Relaxed structures: HfTe2Cl2

Films of HfTe2Cl2 were cut with (001) or (110) faces. Each has the bulk's composition, and bare surfaces. Indices refer to the conventional cell of the ordered crystal (C2/m). The in-plane lattice was held at the bulk's, and all atoms relaxed.

HfTe2Cl2 (C2/m), relaxed in PBEsol (GPAW):
{"group": "C2/m", "cell": {"a": 6.527, "b": 12.707, "c": 7.179, "beta": 116.87}, "sites": [["Cl", "8j", 0.2065, 0.2197, 0.7758], ["Hf", "4g", 0, 0.1484, 0], ["Te", "4i", 0.1103, 0.5, 0.8581], ["Te", "4i", 0.1285, 0, 0.3603]]}

The (001) surface of HfTe2Cl2 (C2/m), 12.9 Å film, relaxed in PBEsol (GPAW):
20
Lattice="7.1416 0.0235 0 -3.0012 5.7955 0 0 0 24.1017" pbc="T T F"
Te -1.575 3.04 6.296
Cl 3.075 0.123 7.172
Cl 2.265 3.378 7.172
Te -0.495 0.956 7.645
Hf 4.035 1.958 8.608
Hf 0.213 3.653 8.608
Te -2.401 4.637 9.551
Cl 1.981 2.229 10.039
Cl 1.177 5.488 10.039
Te -1.324 2.556 10.934
Te -0.211 0.408 13.167
Cl 3.626 0.759 14.063
Cl 1.429 3.296 14.063
Te -2.135 4.123 14.551
Hf 1.571 1.03 15.494
Hf 2.392 5.13 15.494
Te -1.04 2.008 16.457
Cl 2.531 2.865 16.929
Cl 0.34 5.405 16.929
Te -2.962 5.72 17.806

The (110) surface of HfTe2Cl2 (C2/m), 10.7 Å film, relaxed in PBEsol (GPAW):
20
Lattice="7.1801 0.0068 0 -1.4809 6.9864 0 0 0 22.9263" pbc="T T F"
Cl 4.315 5.189 6.007
Te 4.619 1.656 6.861
Te 2.099 2.097 7.923
Hf 4.045 4.268 8.142
Cl 1.931 5.587 8.693
Cl 4.945 6.438 9.106
Te 6.448 2.927 9.311
Hf 4.259 0.825 9.651
Cl 2.016 0.494 11.019
Te 4.074 3.426 10.978
Te 1.369 3.942 11.948
Cl 3.426 6.874 11.907
Hf 1.183 6.544 13.275
Te 6.174 4.448 13.615
Cl 0.497 0.931 13.821
Cl 3.511 1.781 14.234
Hf 1.398 3.101 14.784
Te 3.343 5.271 15.003
Te 0.823 5.713 16.065
Cl 1.127 2.18 16.919
